Relaxed structures from a DFT study of CH3NCH2 adsorbed on Al-terminated θ-CuAl2(001)

They can include metastable forms and reference structures, such as a clean host or a free molecule. Learned potentials proposed many of the starting structures, and made any amorphous part.

A slab (Al64C2Cu24H5N), relaxed in rev-vdW-DF2 with the first 48 atoms held:
96
Lattice="12.0884 0 0 0 12.0884 0 0 0 22.5" pbc="T T F"
Al 3.979 0.957 6
Al 10.023 0.957 6
Al 0.957 2.065 6
Al 7.001 2.065 6
Al 5.088 3.979 6
Al 11.132 3.979 6
Al 2.065 5.088 6
Al 8.11 5.088 6
Al 3.979 7.001 6
Al 10.023 7.001 6
Al 0.957 8.11 6
Al 7.001 8.11 6
Al 5.088 10.023 6
Al 11.132 10.023 6
Al 2.065 11.132 6
Al 8.11 11.132 6
Cu 0 0 7.218
Cu 6.044 0 7.218
Cu 3.022 3.022 7.218
Cu 9.066 3.022 7.218
Cu 0 6.044 7.218
Cu 6.044 6.044 7.218
Cu 3.022 9.066 7.218
Cu 9.066 9.066 7.218
Al 2.065 0.957 8.435
Al 8.11 0.957 8.435
Al 5.088 2.065 8.435
Al 11.132 2.065 8.435
Al 0.957 3.979 8.435
Al 7.001 3.979 8.435
Al 3.979 5.088 8.435
Al 10.023 5.088 8.435
Al 2.065 7.001 8.435
Al 8.11 7.001 8.435
Al 5.088 8.11 8.435
Al 11.132 8.11 8.435
Al 0.957 10.023 8.435
Al 7.001 10.023 8.435
Al 3.979 11.132 8.435
Al 10.023 11.132 8.435
Cu 0 0 9.653
Cu 6.044 0 9.653
Cu 3.022 3.022 9.653
Cu 9.066 3.022 9.653
Cu 0 6.044 9.653
Cu 6.044 6.044 9.653
Cu 3.022 9.066 9.653
Cu 9.066 9.066 9.653
Al 3.971 0.932 10.821
Al 9.989 0.923 10.843
Al 0.963 2.082 10.809
Al 6.981 2.092 10.768
Al 5.096 3.983 10.825
Al 11.149 3.985 10.81
Al 2.086 5.108 10.801
Al 8.115 5.097 10.824
Al 3.988 7.01 10.848
Al 9.998 6.993 10.821
Al 0.961 8.118 10.825
Al 6.991 8.128 10.812
Al 5.106 10.013 10.812
Al 11.158 10.003 10.768
Al 2.075 11.137 10.823
Al 8.091 11.113 10.917
Cu 12.077 0.024 12.138
Cu 3.045 3.007 12.118
Cu 9.09 3.01 12.138
Cu 6.033 6.05 12.132
Cu 12.073 6.067 12.118
Cu 3.028 9.055 12.131
Cu 9.053 9.071 12.112
Cu 6.048 12.074 12.113
Al 11.294 2.228 13.004
Al 2.132 0.899 13.093
Al 8.049 1.018 13.092
Al 5.139 2.083 13.1
Al 6.99 3.955 13.113
Al 3.94 5.107 13.107
Al 9.965 5.154 13.093
Al 2.085 6.962 13.107
Al 8.097 7.009 13.129
Al 5.215 8.237 13.077
Al 11.15 8.162 13.099
Al 0.933 10.013 13.113
Al 3.987 11.118 13.129
Al 10.083 11.073 13.091
Al 1.041 4.063 13.159
Al 7.053 10.075 13.379
N 8.942 11.964 14.456
C 7.943 10.963 14.967
H 10.36 1.295 15.206
C 9.626 0.56 15.579
H 8.466 10.224 15.603
H 7.205 11.485 15.606
H 8.893 1.092 16.207
H 10.16 11.916 16.206

A slab (Al64C2Cu24H5N), relaxed in rev-vdW-DF2 with the first 48 atoms held:
96
Lattice="12.0884 0 0 0 12.0884 0 0 0 22.5" pbc="T T F"
Al 3.979 0.957 6
Al 10.023 0.957 6
Al 0.957 2.065 6
Al 7.001 2.065 6
Al 5.088 3.979 6
Al 11.132 3.979 6
Al 2.065 5.088 6
Al 8.11 5.088 6
Al 3.979 7.001 6
Al 10.023 7.001 6
Al 0.957 8.11 6
Al 7.001 8.11 6
Al 5.088 10.023 6
Al 11.132 10.023 6
Al 2.065 11.132 6
Al 8.11 11.132 6
Cu 0 0 7.218
Cu 6.044 0 7.218
Cu 3.022 3.022 7.218
Cu 9.066 3.022 7.218
Cu 0 6.044 7.218
Cu 6.044 6.044 7.218
Cu 3.022 9.066 7.218
Cu 9.066 9.066 7.218
Al 2.065 0.957 8.435
Al 8.11 0.957 8.435
Al 5.088 2.065 8.435
Al 11.132 2.065 8.435
Al 0.957 3.979 8.435
Al 7.001 3.979 8.435
Al 3.979 5.088 8.435
Al 10.023 5.088 8.435
Al 2.065 7.001 8.435
Al 8.11 7.001 8.435
Al 5.088 8.11 8.435
Al 11.132 8.11 8.435
Al 0.957 10.023 8.435
Al 7.001 10.023 8.435
Al 3.979 11.132 8.435
Al 10.023 11.132 8.435
Cu 0 0 9.653
Cu 6.044 0 9.653
Cu 3.022 3.022 9.653
Cu 9.066 3.022 9.653
Cu 0 6.044 9.653
Cu 6.044 6.044 9.653
Cu 3.022 9.066 9.653
Cu 9.066 9.066 9.653
Al 3.989 0.959 10.798
Al 9.999 0.954 10.829
Al 0.932 2.097 10.801
Al 11.126 3.981 10.829
Al 2.089 5.082 10.803
Al 8.144 5.113 10.775
Al 3.972 6.981 10.788
Al 10.042 6.995 10.827
Al 6.985 8.139 10.793
Al 5.088 10.011 10.806
Al 11.152 10.002 10.805
Al 2.087 11.142 10.814
Al 8.117 11.133 10.823
Al 6.948 2.085 10.866
Al 5.084 3.978 10.872
Al 0.963 8.099 10.87
Cu 12.078 0.011 12.109
Cu 3.046 3.019 12.124
Cu 6.056 6.095 12.054
Cu 2.998 9.015 12.146
Cu 9.066 9.058 12.113
Cu 6.04 12.07 12.127
Cu 8.999 3.021 12.179
Cu 0.054 6.048 12.157
Al 8.177 0.839 13.083
Al 2.034 0.923 13.073
Al 11.154 2.114 13.105
Al 0.951 3.944 13.117
Al 6.965 4.066 13.082
Al 10.016 5.117 13.124
Al 2.333 6.737 13.078
Al 8.152 6.965 13.068
Al 5.087 8.101 13.125
Al 11.156 8.142 13.12
Al 0.907 10.007 13.111
Al 6.962 9.954 13.105
Al 3.924 11.08 13.094
Al 10.041 11.106 13.129
Al 4.692 1.616 13.375
Al 4.247 4.878 13.365
N 5.657 4.026 14.579
C 5.298 2.637 14.999
H 6.276 5.88 15.428
H 6.162 2.163 15.504
H 4.476 2.682 15.741
C 6.027 4.856 15.751
H 6.898 4.428 16.274
H 5.183 4.905 16.46
